Relaxed structures: P42/mnm SnO2(101) on P212121 BaSiO3(001)

1 cell of SnO2(101) on 1 of BaSiO3(001), with [010] along [100]; the film is strained by −2.7% and −3.8% in the plane and +2.7% along its normal. The learned potential PET-MAD placed the film on the substrate, for up to three pairs of terminations. DFT then relaxed up to 6 Å on each side of the interface, with the rest of the substrate held and the rest of the film rigid, and the same atoms of each slab alone.

The interface (6 Ba, 46 O, 6 Si and 14 Sn atoms), relaxed in r2SCAN+rVV10:
72
Lattice="4.5694 0 0 0 5.5765 0 0 0 50.4" pbc="T T F"
O 3.473 2.272 7.159
Ba 1.258 3.793 7.449
O 3.467 5.154 7.946
Si 3.771 1.128 8.215
O 0.84 1.173 8.596
O 3.126 1.515 9.725
Si 1.502 1.656 10.044
O 1.205 3.227 10.233
Ba 3.545 4.535 10.899
O 1.159 0.664 11.248
O 3.412 3.43 13.283
Ba 1.054 1.756 13.606
O 3.398 0.448 14.193
Si 3.098 4.471 14.457
O 1.476 4.358 14.825
O 3.761 4.007 15.915
Si 0.814 3.893 16.283
O 1.114 2.341 16.547
Ba 3.339 1.032 17.134
O 1.127 4.935 17.457
O 3.497 2.154 19.585
Ba 1.229 3.727 19.734
O 3.423 5.094 20.136
Si 3.73 0.993 20.659
O 0.745 0.953 21.174
O 3.029 1.278 22.146
Si 1.455 1.598 22.547
O 1.329 3.193 22.485
Ba 3.691 4.306 22.971
O 0.958 0.831 23.866
O 3.775 2.747 25.086
O 3.241 5.465 25.17
Sn 0.125 1.111 25.81
Sn 2.56 3.912 26.157
O 1.523 2.254 26.79
O 0.994 5.02 26.763
O 3.833 0.955 27.808
O 3.333 3.742 27.971
Sn 2.436 2.087 28.701
Sn 0.178 4.944 28.697
O 1.54 0.516 29.581
O 1.085 3.314 29.557
O 3.399 1.982 30.553
O 3.812 4.769 30.553
Sn 2.464 0.401 31.43
Sn 0.179 3.189 31.43
O 1.114 1.606 32.305
O 1.528 4.395 32.306
O 3.399 0.238 33.283
O 3.812 3.026 33.283
Sn 0.179 1.446 34.16
Sn 2.464 4.234 34.16
O 1.528 2.651 35.036
O 1.114 5.439 35.035
O 3.812 1.282 36.013
O 3.399 4.071 36.013
Sn 2.464 2.49 36.89
Sn 0.179 5.279 36.889
O 1.528 0.908 37.766
O 1.114 3.695 37.765
O 3.375 2.367 38.747
O 3.835 5.155 38.745
Sn 2.491 0.769 39.623
Sn 0.152 3.557 39.622
O 1.057 1.922 40.407
O 1.585 4.711 40.408
O 3.32 0.654 41.562
O 3.89 3.439 41.56
Sn 0.346 1.763 42.314
Sn 2.299 4.552 42.316
O 0.95 0.126 43.224
O 1.69 2.917 43.226

The strained slab of P42/mnm SnO2(101) alone (28 O and 14 Sn atoms), relaxed in r2SCAN+rVV10:
42
Lattice="4.5694 0 0 0 5.5765 0 0 0 32" pbc="T T F"
O 3.955 2.757 6.943
O 3.24 5.545 6.943
Sn 0.007 1.129 7.85
Sn 2.619 3.917 7.85
O 1.6 2.238 8.598
O 1.026 5.026 8.598
O 3.861 0.975 9.749
O 3.334 3.764 9.749
Sn 2.43 2.127 10.54
Sn 0.197 4.915 10.54
O 1.544 0.527 11.411
O 1.082 3.315 11.411
O 3.391 1.989 12.395
O 3.804 4.777 12.395
Sn 2.456 0.408 13.272
Sn 0.171 3.197 13.271
O 1.105 1.613 14.147
O 1.519 4.402 14.148
O 3.391 0.245 15.125
O 3.804 3.033 15.124
Sn 0.171 1.453 16.001
Sn 2.456 4.241 16.002
O 1.519 2.659 16.878
O 1.105 5.446 16.877
O 3.804 1.29 17.854
O 3.391 4.079 17.855
Sn 2.456 2.498 18.732
Sn 0.171 5.286 18.731
O 1.519 0.915 19.608
O 1.105 3.703 19.607
O 3.367 2.374 20.588
O 3.826 5.162 20.587
Sn 2.482 0.777 21.465
Sn 0.143 3.565 21.464
O 1.049 1.93 22.248
O 1.576 4.718 22.25
O 3.311 0.661 23.404
O 3.881 3.447 23.402
Sn 0.337 1.771 24.156
Sn 2.29 4.559 24.157
O 0.942 0.134 25.065
O 1.682 2.924 25.068
